Relaxed point defects in CdZn7O8 (Cm)

Each is one defect in a periodic cell, named by the atoms that it adds and removes. Nearby atoms may have rearranged, and its site needn't be the most stable one. Unless it was free, the lattice is the bulk crystal's, which may come from another functional.

One Cd vacancy (Cd3O32Zn28, charge -1, atomic moments summing to 0.9 μB), relaxed in r2SCAN:
63
Lattice="-5.2623 6.5486 5.6844 5.2623 6.5486 -5.6844 -5.3029 6.5486 -5.696" pbc="T T T"
Zn -0.022 11.499 -8.572
O -0.75 9.857 -7.725
Zn -2.723 9.837 -7.594
Zn -2.577 13.098 -7.599
Zn -2.721 16.361 -7.595
O -0.584 13.099 -7.528
O -3.091 6.55 -5.696
Zn -0.138 6.55 -5.676
O 1.887 6.55 -5.658
Zn -5.286 9.728 -5.678
O -3.27 9.848 -5.67
Cd 0.025 9.823 -5.699
O 2.206 9.797 -5.684
Cd -5.252 13.099 -5.705
O -3.075 13.098 -5.683
O -3.27 16.349 -5.67
Zn -5.286 16.47 -5.678
Zn -2.74 8.146 -4.726
Zn 2.712 8.107 -4.75
O -5.942 8.229 -4.679
O -5.943 11.32 -4.677
Zn -2.618 11.454 -4.674
Zn -2.619 14.742 -4.674
O -5.943 14.878 -4.677
O -5.941 17.97 -4.679
O -0.73 8.108 -4.643
O -0.653 11.558 -4.611
Zn -5.284 8.15 -2.889
O -3.296 4.885 -2.803
Zn 0.017 4.925 -2.849
O 2.008 4.947 -2.846
O -3.296 8.214 -2.803
Zn 0.018 8.176 -2.847
O 2.008 8.153 -2.845
Zn -5.292 11.442 -2.829
O -3.305 11.443 -2.809
Zn -5.293 14.755 -2.828
O -3.306 14.755 -2.809
Zn -0.003 11.534 -2.726
O -0.721 6.55 -2.019
O -6.011 9.792 -2.04
O -0.759 13.099 -1.962
Zn -2.557 3.273 -1.913
O -0.567 3.29 -1.883
Zn -2.69 6.549 -1.907
Zn -2.557 9.826 -1.914
O -0.567 9.811 -1.883
Zn -7.958 13.1 -1.865
O -5.91 13.098 -1.93
Zn -2.66 13.099 -1.842
O -3.228 6.55 0.031
Cd -5.236 9.827 -0.015
O -3.056 9.852 0
Zn -5.254 6.552 0.064
Zn -2.55 11.542 0.934
Zn -2.613 4.897 0.992
Zn -2.614 8.204 0.991
Zn -8.003 11.502 0.958
O -5.993 11.541 1.04
O -5.916 8.093 1.075
O -3.27 4.917 2.855
O -3.272 8.184 2.854
Zn -5.266 8.115 2.96

One interstitial O atom (Cd4O33Zn28, charge -2), loosely relaxed in r2SCAN:
65
Lattice="-5.2623 6.5486 5.6844 5.2623 6.5486 -5.6844 -5.3029 6.5486 -5.696" pbc="T T T"
Zn 0.005 11.455 -8.529
O -0.726 9.819 -7.733
Zn -2.687 9.818 -7.606
Zn -2.604 13.097 -7.552
O -0.623 13.111 -7.613
Zn -2.704 16.375 -7.594
Zn -5.175 9.64 -5.79
Zn -5.189 16.533 -5.768
O -3.176 9.762 -5.685
Cd 0.044 9.816 -5.718
O -3.161 13.099 -5.674
Zn -0.051 13.097 -5.694
O -3.19 16.419 -5.67
O 2.126 6.542 -5.558
O 2.217 9.869 -5.625
Cd -5.382 13.096 -5.569
Zn 0.123 6.552 -5.444
O -5.745 11.107 -4.792
O -5.777 15.073 -4.753
O -5.898 8.184 -4.691
Zn -2.571 8.162 -4.699
Zn 2.712 8.214 -4.665
Zn -2.738 11.436 -4.693
O -0.764 11.554 -4.718
Zn -2.718 14.748 -4.686
O -5.896 18.003 -4.678
O -0.619 8.121 -4.551
O -6.885 13.06 -3.718
Zn -5.269 8.222 -2.857
Zn -0.081 11.485 -2.899
Zn -5.388 11.586 -2.903
Zn -5.355 14.651 -2.874
O -3.273 4.897 -2.843
O 2.013 4.943 -2.795
O -3.282 8.208 -2.847
O 2.012 8.152 -2.796
O -3.326 11.428 -2.805
O -3.309 14.778 -2.8
Zn 0.032 4.911 -2.729
Zn 0.031 8.195 -2.721
O -6.006 9.857 -2.061
O -0.841 13.106 -2.083
O -0.722 6.551 -1.97
Zn -7.755 13.095 -1.993
O -0.626 3.242 -1.917
Zn -2.605 3.283 -1.871
Zn -2.697 6.555 -1.899
Zn -2.615 9.828 -1.88
O -0.635 9.856 -1.899
Zn -2.824 13.098 -1.85
O -5.545 13.123 -1.606
O -3.363 6.546 -0.078
Cd -5.212 9.838 -0.053
O -8.258 13.093 -0.067
O -3.043 9.771 0.054
O -6.011 8.102 0.96
Zn -2.549 11.419 1.02
Zn -7.833 11.476 0.987
Zn -2.501 4.992 1.068
Zn -2.5 8.073 1.066
O -5.88 11.527 1.124
Zn -5.325 8.166 2.776
O -3.424 4.832 2.933
O -3.399 8.256 2.922
Cd -5.13 6.54 5.508

One interstitial O atom (Cd4O33Zn28, charge -1, atomic moments summing to 0.9 μB), relaxed in r2SCAN:
65
Lattice="-5.2623 6.5486 5.6844 5.2623 6.5486 -5.6844 -5.3029 6.5486 -5.696" pbc="T T T"
Zn 0.002 11.458 -8.522
O -0.729 9.835 -7.702
Zn -2.691 9.833 -7.593
Zn -2.616 13.095 -7.571
O -0.637 13.106 -7.607
Zn -2.705 16.36 -7.585
Zn -5.212 9.68 -5.755
O -3.222 9.791 -5.673
Cd 0.052 9.825 -5.694
O -3.141 13.099 -5.673
Zn -0.061 13.096 -5.696
O -3.227 16.4 -5.667
Zn -5.224 16.504 -5.738
O 2.09 6.546 -5.597
O 2.225 9.868 -5.65
Cd -5.333 13.108 -5.592
Zn 0.09 6.549 -5.518
O -5.922 8.22 -4.674
Zn -2.585 8.169 -4.708
Zn 2.684 8.202 -4.673
O -5.818 11.145 -4.711
Zn -2.7 11.447 -4.681
O -0.74 11.56 -4.682
Zn -2.688 14.748 -4.682
O -5.817 15.047 -4.68
O -5.918 17.985 -4.668
O -0.631 8.107 -4.579
O -6.937 13.05 -3.856
O -3.275 4.891 -2.852
O -3.287 8.21 -2.854
Zn -0.036 11.477 -2.871
Zn 0.026 4.918 -2.753
O 2.005 4.938 -2.808
Zn -5.275 8.21 -2.839
O 2 8.155 -2.805
O -3.307 11.437 -2.795
Zn -5.323 11.529 -2.84
Zn -5.289 14.713 -2.82
O -3.282 14.771 -2.792
Zn 0.019 8.183 -2.748
O -0.779 13.1 -2.058
O -0.726 6.547 -1.96
O -6.004 9.843 -2.03
Zn -7.747 13.09 -1.996
O -0.591 3.244 -1.902
Zn -2.574 3.293 -1.893
Zn -2.705 6.553 -1.915
Zn -2.604 9.814 -1.891
O -0.618 9.845 -1.887
Zn -2.745 13.099 -1.86
O -5.662 13.122 -1.686
O -3.376 6.545 -0.094
Cd -10.436 13.098 -0.124
O -8.267 13.094 -0.066
Cd -5.208 9.826 -0.024
O -3.037 9.77 0.041
Zn -2.552 4.968 1.015
O -5.989 8.092 0.996
Zn -2.527 8.102 1.017
Zn -2.571 11.437 1.008
Zn -7.845 11.472 0.975
O -5.89 11.54 1.101
Zn -5.274 8.156 2.801
O -3.361 4.839 2.899
O -3.328 8.236 2.898

One interstitial Cd atom (Cd5O32Zn28, charge +2), relaxed in r2SCAN:
65
Lattice="-5.2623 6.5486 5.6844 5.2623 6.5486 -5.6844 -5.3029 6.5486 -5.696" pbc="T T T"
Zn 0.041 11.504 -8.479
O -0.723 9.91 -7.686
Zn -2.669 9.864 -7.599
Zn -2.565 13.131 -7.581
O -0.593 13.131 -7.567
Zn -2.91 16.363 -7.281
Zn -5.148 9.853 -5.779
Cd 0.072 9.822 -5.712
O -3.201 9.867 -5.667
Cd -5.199 13.132 -5.691
O -3.032 13.137 -5.658
Cd -5.21 6.599 -5.647
O -3.057 6.565 -5.637
Zn -0.065 6.567 -5.604
O 2.275 9.835 -5.535
Zn -5.331 16.415 -5.548
O -3.32 16.404 -5.447
Zn 2.529 7.942 -4.799
Zn -2.46 11.476 -4.759
Zn -2.573 8.236 -4.713
O -6.05 11.339 -4.733
O -0.496 11.607 -4.654
O -0.616 8.134 -4.591
O -5.988 8.381 -4.611
Zn -2.626 14.75 -4.58
O -5.936 14.829 -4.598
O -5.955 17.988 -4.599
Zn -7.041 9.887 -3.77
Zn 0.041 4.958 -2.809
O 2.014 4.982 -2.793
Zn -5.149 8.142 -2.777
Zn 0.07 8.21 -2.788
O 2.082 8.243 -2.846
O -3.221 8.279 -2.839
O -2.931 11.444 -2.85
Zn 0.069 11.503 -2.799
Zn -5.236 14.847 -2.78
O -3.247 4.929 -2.705
Cd -5.049 11.615 -2.738
O -3.255 14.776 -2.704
O -0.669 6.59 -1.996
O -6.123 9.748 -2.016
O -0.593 13.141 -1.977
O -0.548 3.301 -1.889
Zn -2.62 6.63 -1.922
Zn -2.399 9.814 -1.884
Zn -7.873 13.14 -1.876
Zn -2.54 13.124 -1.89
Zn -2.517 3.305 -1.834
O -0.408 9.856 -1.806
O -5.923 13.311 -1.769
O -3.301 6.763 -0.059
O -3.302 12.975 -0.051
Zn -5.316 6.653 0.004
Cd -5.193 9.851 -0.019
O -3.026 9.855 -0.027
Zn -2.804 5.205 0.836
Zn -2.588 8.263 1.032
Zn -2.603 11.445 1.031
O -5.942 8.153 1.057
Zn -7.88 11.506 1.104
O -5.927 11.557 1.062
O -3.137 4.887 2.842
Zn -5.205 8.218 2.848
O -3.239 8.202 2.887

O in place of one Cd atom (Cd3O33Zn28, charge +2), loosely relaxed in r2SCAN:
64
Lattice="-5.2623 6.5486 5.6844 5.2623 6.5486 -5.6844 -5.3029 6.5486 -5.696" pbc="T T T"
O -0.238 13.166 -10.964
O -0.742 12.037 -10.281
Zn 0.043 11.522 -8.421
O -0.742 9.882 -7.778
Zn -2.714 9.82 -7.601
Zn -2.703 16.364 -7.604
Zn -2.608 13.083 -7.542
O -0.606 13.1 -7.465
Zn -5.184 16.215 -5.805
Zn -5.248 9.752 -5.722
O -3.269 9.803 -5.665
Cd 0.018 9.834 -5.732
O 2.217 9.768 -5.679
O -3.256 16.359 -5.663
Cd -5.305 13.025 -5.633
O -3.122 13.088 -5.647
O -5.962 7.888 -4.657
O -0.683 8.107 -4.653
Zn 2.495 8.105 -4.713
Zn -2.669 8.156 -4.706
O -5.962 11.199 -4.651
Zn -2.641 11.437 -4.677
Zn -2.617 14.721 -4.668
O -5.946 14.89 -4.667
O -0.669 11.547 -4.597
O -3.28 4.887 -2.812
Zn 0.004 4.904 -2.823
O 2.007 4.941 -2.824
Zn 0.009 8.144 -2.842
O 2.009 8.139 -2.813
O -3.275 8.194 -2.808
Zn -5.279 11.429 -2.822
O -3.301 11.432 -2.807
Zn 0.007 11.509 -2.75
Zn -5.27 14.749 -2.829
O -3.297 14.743 -2.809
Zn -5.222 8.134 -2.727
O -5.999 9.764 -2.05
O -0.704 6.532 -1.99
O -5.915 13.09 -1.958
O -0.763 13.077 -1.972
O -0.574 3.246 -1.877
Zn -2.564 3.253 -1.914
Zn -2.661 6.54 -1.876
Zn -2.56 9.83 -1.911
O -0.572 9.81 -1.897
Zn -7.927 13.084 -1.908
Zn -2.692 13.085 -1.865
O -3.224 6.541 0.044
Cd -5.213 9.797 -0.019
O -3.005 9.878 0.021
O -8.242 13.084 -0.012
Zn -5.446 13.082 -0.02
O -3.413 13.106 -0.02
Zn -5.238 6.538 0.104
Zn -2.626 4.88 0.993
Zn -2.617 8.197 1
Zn -7.94 11.467 0.979
O -5.951 11.517 1.042
Zn -2.762 11.559 0.962
O -5.913 8.079 1.087
O -3.28 4.905 2.859
Zn -5.254 8.104 2.94
O -3.274 8.171 2.864

O in place of one Cd atom (Cd3O33Zn28, charge -2), loosely relaxed in r2SCAN:
64
Lattice="-5.2623 6.5486 5.6844 5.2623 6.5486 -5.6844 -5.3029 6.5486 -5.696" pbc="T T T"
O 0.317 12.19 -10.442
Zn 0.065 11.531 -8.496
O -0.756 9.88 -7.749
Zn -2.73 9.861 -7.606
Zn -2.577 13.105 -7.597
Zn -2.696 16.364 -7.608
O -0.598 13.112 -7.504
O -2.674 6.638 -5.754
Zn -0.365 6.56 -5.677
O 1.782 6.572 -5.671
Zn -5.299 9.724 -5.661
O 2.183 9.802 -5.672
O -3.274 9.886 -5.682
Cd 0.024 9.852 -5.733
Cd -5.226 13.06 -5.701
O -3.057 13.108 -5.678
O -3.278 16.317 -5.693
Zn 2.673 8.097 -4.745
Zn -2.72 8.228 -4.712
O -6.005 8.284 -4.673
O -5.961 11.334 -4.675
Zn -2.609 11.468 -4.669
O -5.963 14.814 -4.682
Zn -2.603 14.752 -4.664
O -6.096 17.713 -4.696
O -0.704 8.189 -4.614
O -0.647 11.571 -4.605
Zn -5.3 8.127 -2.935
Zn -0.034 4.931 -2.844
O 1.975 4.97 -2.844
O -3.304 8.21 -2.808
Zn 0.032 8.186 -2.844
O 2.004 8.153 -2.82
Zn -5.284 11.432 -2.843
O -3.301 11.444 -2.816
Zn -5.28 14.778 -2.844
O -3.298 14.764 -2.811
O -3.215 4.865 -2.707
Zn -0.022 11.55 -2.708
O -0.714 6.577 -2.006
O -5.997 9.795 -2.032
Zn -7.919 13.118 -1.96
O -5.872 13.108 -1.998
Zn -2.52 3.243 -1.875
O -0.54 3.29 -1.869
Zn -2.681 6.564 -1.888
Zn -2.589 9.832 -1.912
O -0.601 9.814 -1.906
O -0.785 13.101 -1.935
Zn -2.689 13.103 -1.816
Zn 0.042 9.753 -0.059
O -3.238 6.561 0.045
Cd -5.284 9.848 -0.004
O -3.093 9.856 -0.002
Zn -5.254 6.569 0.075
Zn -8.174 11.546 0.946
Zn -2.713 11.58 0.917
Zn -2.62 4.891 0.989
Zn -2.627 8.216 0.986
O -5.907 8.099 1.096
O -6.063 11.513 1.078
O -3.282 8.212 2.844
O -3.285 4.92 2.858
Zn -5.276 8.108 2.99

O in place of one Cd atom (Cd3O33Zn28, charge -4), loosely relaxed in r2SCAN:
64
Lattice="-5.2623 6.5486 5.6844 5.2623 6.5486 -5.6844 -5.3029 6.5486 -5.696" pbc="T T T"
Zn -0.108 11.443 -8.568
O -0.86 9.79 -7.751
Zn -2.593 13.045 -7.551
Zn -2.711 16.349 -7.558
Zn -2.871 9.634 -7.509
Zn 2.624 9.792 -7.489
O -0.6 13.06 -7.478
O -4.039 8.183 -6.609
Zn -5.192 9.546 -5.661
Cd -0.192 9.836 -5.709
Cd -5.209 12.914 -5.706
O -3.288 16.303 -5.652
Zn -5.305 16.486 -5.687
O 1.746 6.515 -5.574
O 2.01 9.78 -5.625
O -3.056 13.176 -5.641
O -3.1 10.128 -5.452
Zn -2.868 8.137 -4.9
O -5.822 14.792 -4.802
Zn 2.562 8.097 -4.687
O -5.996 11.227 -4.667
O -5.969 17.959 -4.683
O -0.77 8.119 -4.592
O -6.13 8.253 -4.556
O -0.548 11.62 -4.561
Zn -2.616 14.765 -4.58
Zn -2.515 11.653 -4.506
Zn -5.34 8.128 -2.864
O -3.342 8.176 -2.878
Zn -5.376 14.729 -2.89
O -3.371 4.822 -2.791
Zn 0.044 4.857 -2.752
O 2.02 4.88 -2.775
Zn -0.016 8.156 -2.829
Zn -5.365 11.42 -2.82
O -3.381 14.762 -2.76
O 1.957 8.121 -2.735
O -3.381 11.485 -2.736
Zn 0.015 11.552 -2.662
Zn -2.577 9.82 -2.05
Zn -2.715 6.511 -2.01
O -0.744 6.523 -2.009
O -0.913 13.049 -2.001
O -5.938 13.099 -1.982
O -6.006 9.778 -1.934
O -0.588 9.806 -1.902
O -0.706 3.318 -1.835
Zn -8.083 13.231 -1.848
Zn -2.78 13.118 -1.719
O -3.21 6.47 -0.084
O -2.979 9.854 -0.123
Cd -5.123 9.716 0.045
Zn -5.661 13.025 0.041
Zn -5.205 6.6 0.101
O -7.798 12.872 0.052
Zn -2.471 8.152 0.731
Zn -2.656 4.852 1.009
Zn -2.579 11.519 0.965
Zn -7.897 11.303 1.062
O -5.877 11.37 1.139
O -5.927 8.074 1.167
O -3.19 8.11 2.458
O -3.268 4.908 2.906
Zn -5.187 8.072 3.126

O in place of one Cd atom (Cd3O33Zn28, charge +1, atomic moments summing to 0.9 μB), loosely relaxed in r2SCAN:
64
Lattice="-5.2623 6.5486 5.6844 5.2623 6.5486 -5.6844 -5.3029 6.5486 -5.696" pbc="T T T"
O -0.241 13.153 -10.961
O -0.752 12.008 -10.284
Zn 0.04 11.527 -8.432
O -0.743 9.881 -7.791
Zn -2.715 9.821 -7.597
Zn -2.706 16.366 -7.599
Zn -2.607 13.085 -7.54
O -0.609 13.102 -7.467
Zn -5.188 16.228 -5.8
Zn -5.251 9.738 -5.707
O -3.276 9.803 -5.666
Cd 0.014 9.831 -5.742
O 2.214 9.77 -5.676
O -3.26 16.362 -5.662
Cd -5.305 13.022 -5.634
O -3.125 13.088 -5.646
O -5.976 7.887 -4.654
O -0.68 8.11 -4.657
Zn 2.5 8.104 -4.713
Zn -2.666 8.151 -4.708
Zn -2.635 11.437 -4.675
Zn -2.615 14.725 -4.669
O -5.944 14.891 -4.67
O -5.962 11.198 -4.649
O -0.666 11.541 -4.607
O -3.28 4.888 -2.807
Zn 0.004 4.903 -2.819
O 2.006 4.94 -2.819
Zn 0.009 8.144 -2.846
O 2.009 8.142 -2.811
O -3.276 8.195 -2.808
Zn -5.279 11.429 -2.82
O -3.299 11.428 -2.806
Zn 0.009 11.503 -2.761
Zn -5.268 14.746 -2.83
O -3.292 14.748 -2.808
Zn -5.226 8.132 -2.738
O -6.001 9.763 -2.052
O -0.704 6.535 -1.985
O -5.909 13.09 -1.96
O -0.763 13.083 -1.982
O -0.572 3.248 -1.862
Zn -2.56 3.258 -1.91
Zn -2.663 6.541 -1.875
Zn -2.56 9.827 -1.911
O -0.571 9.81 -1.893
Zn -7.93 13.084 -1.902
Zn -2.697 13.086 -1.865
O -3.219 6.543 0.047
Cd -5.212 9.799 -0.021
O -3.003 9.876 0.022
O -8.243 13.084 -0.012
Zn -5.447 13.079 -0.023
O -3.412 13.106 -0.021
Zn -5.239 6.539 0.101
Zn -2.628 4.881 0.996
Zn -2.616 8.198 1.002
Zn -7.936 11.475 0.982
O -5.945 11.513 1.046
Zn -2.759 11.561 0.966
O -5.913 8.084 1.087
O -3.277 4.905 2.86
Zn -5.247 8.118 2.935
O -3.268 8.173 2.863

O in place of one Cd atom (Cd3O33Zn28, charge -1, atomic moments summing to 0.9 μB), loosely relaxed in r2SCAN:
64
Lattice="-5.2623 6.5486 5.6844 5.2623 6.5486 -5.6844 -5.3029 6.5486 -5.696" pbc="T T T"
O 0.117 12.526 -10.615
Zn 0.026 11.479 -8.409
O -0.766 9.833 -7.724
Zn -2.735 9.831 -7.586
Zn -2.587 13.117 -7.577
Zn -2.711 16.371 -7.598
O -0.599 13.1 -7.509
Zn -0.261 6.558 -5.693
O 1.828 6.568 -5.674
Zn -5.303 9.701 -5.665
Cd 0.028 9.821 -5.701
O 2.196 9.797 -5.691
O -3.285 9.85 -5.669
Cd -5.271 13.077 -5.677
O -3.094 13.109 -5.672
O -3.287 16.367 -5.665
Zn 2.668 8.105 -4.743
O -5.981 8.207 -4.673
Zn -2.722 8.186 -4.709
O -5.959 11.305 -4.679
Zn -2.625 11.458 -4.677
Zn -2.616 14.748 -4.669
O -5.959 14.882 -4.674
O -0.715 8.136 -4.619
O -0.663 11.555 -4.623
O -5.987 17.918 -4.634
Zn -5.293 8.139 -2.894
O -3.279 4.878 -2.797
Zn 0.009 4.922 -2.825
O 2.015 4.958 -2.831
O -3.303 8.21 -2.801
Zn 0.024 8.177 -2.84
O 2.003 8.159 -2.824
Zn -5.289 11.426 -2.842
O -3.308 11.44 -2.814
Zn -5.278 14.746 -2.834
O -3.303 14.769 -2.814
Zn -0.019 11.549 -2.736
O -0.718 6.556 -2.006
O -6.012 9.789 -2.033
O -5.896 13.091 -1.974
O -0.782 13.1 -1.968
Zn -2.538 3.263 -1.902
O -0.557 3.289 -1.873
Zn -2.684 6.555 -1.901
Zn -2.573 9.834 -1.922
O -0.585 9.82 -1.895
Zn -7.942 13.097 -1.931
Zn -2.679 13.104 -1.838
O -3.234 6.551 0.03
Cd -5.234 9.82 -0.03
Zn 0.035 9.806 -0.049
O -3.037 9.864 0.007
O -8.07 13.122 -0.038
Zn -5.257 6.559 0.083
Zn -2.742 11.563 0.939
Zn -2.621 4.887 0.987
Zn -2.628 8.199 0.993
Zn -7.99 11.503 0.969
O -5.918 8.105 1.072
O -5.966 11.516 1.061
O -3.287 4.912 2.849
O -3.283 8.191 2.848
Zn -5.28 8.113 2.964

O in place of one Cd atom (Cd3O33Zn28, charge -3, atomic moments summing to 0.9 μB), loosely relaxed in r2SCAN:
64
Lattice="-5.2623 6.5486 5.6844 5.2623 6.5486 -5.6844 -5.3029 6.5486 -5.696" pbc="T T T"
Zn -0.101 11.44 -8.572
O -0.845 9.786 -7.734
Zn -2.595 13.049 -7.564
Zn -2.725 16.341 -7.57
Zn -2.834 9.681 -7.536
O -0.604 13.052 -7.484
O -4.02 8.225 -6.511
Cd -0.121 9.824 -5.709
Cd -5.227 12.962 -5.714
O -3.293 16.295 -5.658
Zn -5.314 16.471 -5.682
O 1.766 6.511 -5.599
Zn -5.255 9.605 -5.635
O 2.059 9.775 -5.643
O -3.064 13.149 -5.649
O -3.184 10.096 -5.509
Zn -2.818 8.128 -4.815
O -5.855 14.799 -4.762
Zn 2.585 8.085 -4.694
O -5.984 11.255 -4.672
O -5.969 17.951 -4.683
O -0.777 8.111 -4.617
O -6.105 8.248 -4.567
O -0.6 11.583 -4.568
Zn -2.612 14.751 -4.603
Zn -2.552 11.624 -4.527
Zn -5.341 8.117 -2.861
O -3.34 8.175 -2.856
Zn -5.334 14.73 -2.873
O -3.362 4.834 -2.794
Zn 0.027 4.887 -2.784
O 2.004 4.883 -2.787
O 1.951 8.117 -2.758
Zn -0.023 8.16 -2.841
Zn -5.354 11.413 -2.821
O -3.345 14.755 -2.766
O -3.361 11.47 -2.747
Zn 0.006 11.533 -2.676
Zn -2.721 6.51 -1.968
O -0.753 6.533 -2.015
O -6.019 9.776 -1.956
Zn -2.585 9.81 -1.997
O -5.927 13.092 -1.978
O -0.842 13.064 -1.968
O -0.598 9.8 -1.897
Zn -8.024 13.191 -1.877
Zn -2.611 3.256 -1.831
O -0.661 3.316 -1.842
Zn -2.727 13.113 -1.735
O -3.017 9.835 -0.08
O -3.225 6.481 -0.045
Cd -5.173 9.738 0.032
O -7.877 12.893 0.011
Zn -5.611 13.029 0.019
Zn -5.227 6.568 0.096
Zn -2.504 8.152 0.795
Zn -2.646 4.85 1.002
Zn -7.938 11.32 1.04
Zn -2.575 11.515 0.96
O -5.927 11.408 1.114
O -5.918 8.062 1.159
O -3.198 8.105 2.558
O -3.274 4.905 2.887
Zn -5.197 8.093 3.099

O in place of one Zn atom (Cd4O33Zn27, charge -2), loosely relaxed in r2SCAN:
64
Lattice="-5.2623 6.5486 5.6844 5.2623 6.5486 -5.6844 -5.3029 6.5486 -5.696" pbc="T T T"
Zn -0.049 11.434 -8.48
O -0.677 9.779 -7.652
Zn -2.725 16.389 -7.568
Zn -2.63 9.747 -7.465
O -0.1 13.106 -7.53
Cd -4.976 13.084 -5.975
Cd -5.266 6.583 -5.706
O -3.1 6.577 -5.683
O 2.051 6.555 -5.679
Zn -5.301 9.872 -5.659
O 2.291 9.874 -5.672
Zn -5.288 16.317 -5.674
O -3.278 16.391 -5.654
Zn 0.035 6.551 -5.638
O -3.281 9.825 -5.63
Cd 0.139 9.81 -5.637
Zn -0.155 13.11 -5.597
O -2.958 13.133 -5.411
O -0.693 8.073 -4.666
Zn -2.638 8.198 -4.666
O -5.967 8.318 -4.656
O -5.881 11.465 -4.696
O -5.885 14.743 -4.691
O -5.882 17.897 -4.663
Zn 2.633 8.176 -4.635
Zn -2.623 11.439 -4.648
O -0.653 11.507 -4.593
Zn -2.607 14.815 -4.64
O 2.087 4.487 -3.064
O 1.815 8.507 -2.97
O -3.356 8.314 -2.868
Zn -5.25 11.471 -2.859
Zn -5.246 14.722 -2.864
O -3.265 4.858 -2.845
Zn -0.361 5.06 -2.784
Zn -0.036 8.135 -2.791
Zn -5.368 8.226 -2.803
O -3.278 11.439 -2.751
Zn 0.081 11.491 -2.793
O -3.276 14.792 -2.755
O 1.436 5.692 -2.456
O -6.019 9.882 -1.999
O -0.694 13.142 -2.032
Zn -2.562 3.298 -1.884
O -0.573 3.303 -1.865
O -1.074 6.712 -1.936
Zn -2.53 9.803 -1.925
O -0.573 9.882 -1.857
Zn -7.783 13.107 -1.875
O -5.805 13.101 -1.86
Zn -2.661 13.119 -1.931
Zn -3.065 6.61 -1.816
O -2.99 9.762 -0.02
Cd -5.148 9.853 -0.015
O -3.339 6.552 0.167
Zn -2.531 11.469 0.863
Zn -2.546 4.977 1.015
Zn -2.544 8.124 1.008
Zn -7.947 11.471 0.969
O -5.982 11.568 0.994
O -5.896 8.176 1.09
O -3.212 5.003 2.899
O -3.196 8.143 2.908
Zn -5.166 8.238 2.885

O in place of one Zn atom (Cd4O33Zn27, charge -4), relaxed in r2SCAN:
64
Lattice="-5.2623 6.5486 5.6844 5.2623 6.5486 -5.6844 -5.3029 6.5486 -5.696" pbc="T T T"
Zn -0.078 11.547 -8.535
O -0.857 9.908 -7.798
Zn -2.855 10.027 -7.612
O -0.401 13.158 -7.562
Zn -2.658 16.34 -7.572
O -3.948 11.533 -6.727
Cd -0.115 9.817 -5.779
Cd -5.067 13.167 -5.756
Zn -5.073 10.043 -5.735
Zn -0.084 13.173 -5.674
O -3.298 16.4 -5.669
O -3.032 9.541 -5.562
O 2.07 9.918 -5.614
Zn -2.722 11.418 -4.918
O -0.548 8.032 -4.664
Zn 2.666 8.236 -4.734
O -5.919 8.469 -4.691
O -0.699 11.589 -4.701
O -5.944 14.879 -4.673
O -5.871 18.013 -4.75
Zn -2.51 7.965 -4.641
O -6 11.44 -4.611
O -3.239 13.225 -4.575
Zn -2.577 14.965 -4.553
O 1.669 4.212 -3.586
O -3.319 8.124 -2.873
O 2.036 8.299 -2.915
Zn 0.032 11.494 -2.894
Zn -5.276 14.818 -2.852
O -3.322 4.931 -2.805
Zn 0.145 8.115 -2.823
Zn -5.34 8.254 -2.82
O -3.287 11.286 -2.802
Zn -5.233 11.444 -2.843
Zn 0.121 5.006 -2.702
O -3.344 14.987 -2.635
Zn -2.752 13.117 -2.291
Zn -2.459 9.701 -2.108
O -0.756 13.116 -2.126
O -0.827 6.64 -2.009
O -0.482 9.832 -1.96
O -0.646 3.236 -1.866
O -5.954 9.879 -1.881
Zn -7.793 13.089 -1.884
O -5.807 13.136 -1.885
Zn -2.564 3.421 -1.773
Zn -2.778 6.569 -1.804
O -2.854 9.704 -0.235
Cd -0.009 0.196 -0.112
O -3.142 13.148 -0.132
Zn -0.013 9.849 -0.031
O -8.415 13.009 -0.03
Zn -5.132 13.064 0.001
O -3.289 6.59 0.112
Cd -4.99 9.992 0.123
Zn -2.517 11.47 0.729
Zn -2.623 4.968 1.043
O -5.886 8.221 1.018
Zn -2.611 8.243 1.044
Zn -7.924 11.442 1.025
O -6.005 11.664 1.06
O -3.253 4.944 2.926
O -3.237 8.098 2.916
Zn -5.202 8.241 2.854

O in place of one Zn atom (Cd4O33Zn27, charge -1, atomic moments summing to 0.9 μB), relaxed in r2SCAN:
64
Lattice="-5.2623 6.5486 5.6844 5.2623 6.5486 -5.6844 -5.3029 6.5486 -5.696" pbc="T T T"
Zn 0.018 11.426 -8.486
O -0.684 9.795 -7.669
Zn -2.726 16.354 -7.585
O -0.064 13.091 -7.535
Zn -2.615 9.699 -7.428
Cd -5.061 13.127 -5.885
Cd -5.239 6.602 -5.704
O -3.078 6.579 -5.692
Zn 0.022 6.562 -5.659
O 2.038 6.566 -5.676
O 2.273 9.863 -5.665
Zn -5.255 16.344 -5.673
O -3.258 16.372 -5.663
O -3.289 9.821 -5.624
Cd 0.116 9.822 -5.648
Zn -5.306 9.872 -5.642
Zn -0.134 13.099 -5.605
O -2.99 13.1 -5.504
O -0.684 8.081 -4.664
Zn -2.627 8.194 -4.652
Zn -2.628 11.446 -4.653
O -5.902 11.457 -4.687
O -5.906 14.798 -4.677
Zn -2.613 14.761 -4.679
O -5.865 17.914 -4.655
Zn 2.629 8.183 -4.626
O -5.972 8.32 -4.65
O -0.663 11.519 -4.592
O 2.269 4.717 -2.942
O 1.857 8.378 -2.908
Zn -5.256 11.469 -2.854
Zn -5.248 14.725 -2.856
O -3.192 4.848 -2.846
Zn -0.54 5.033 -2.777
Zn -5.356 8.216 -2.803
Zn -0.033 8.167 -2.8
O -3.333 8.309 -2.846
O -3.284 11.441 -2.757
Zn 0.064 11.492 -2.791
O -3.276 14.768 -2.784
O 1.4 5.658 -2.506
O -6.023 9.871 -2.019
O -0.7 13.139 -2.018
Zn -2.576 3.243 -1.869
O -0.554 3.311 -1.867
O -1.019 6.692 -1.944
Zn -2.541 9.819 -1.907
Zn -7.813 13.099 -1.904
O -5.827 13.106 -1.872
Zn -2.668 13.11 -1.927
Zn -3.045 6.614 -1.81
O -0.576 9.874 -1.848
Cd -5.187 9.836 -0.034
O -3.022 9.808 0.012
O -3.313 6.567 0.164
Zn -2.489 11.5 0.8
Zn -7.945 11.458 0.933
Zn -2.561 4.971 1.017
Zn -2.557 8.153 1.002
O -5.952 11.568 1
O -5.907 8.151 1.081
O -3.23 4.976 2.899
Zn -5.196 8.221 2.877
O -3.219 8.181 2.902
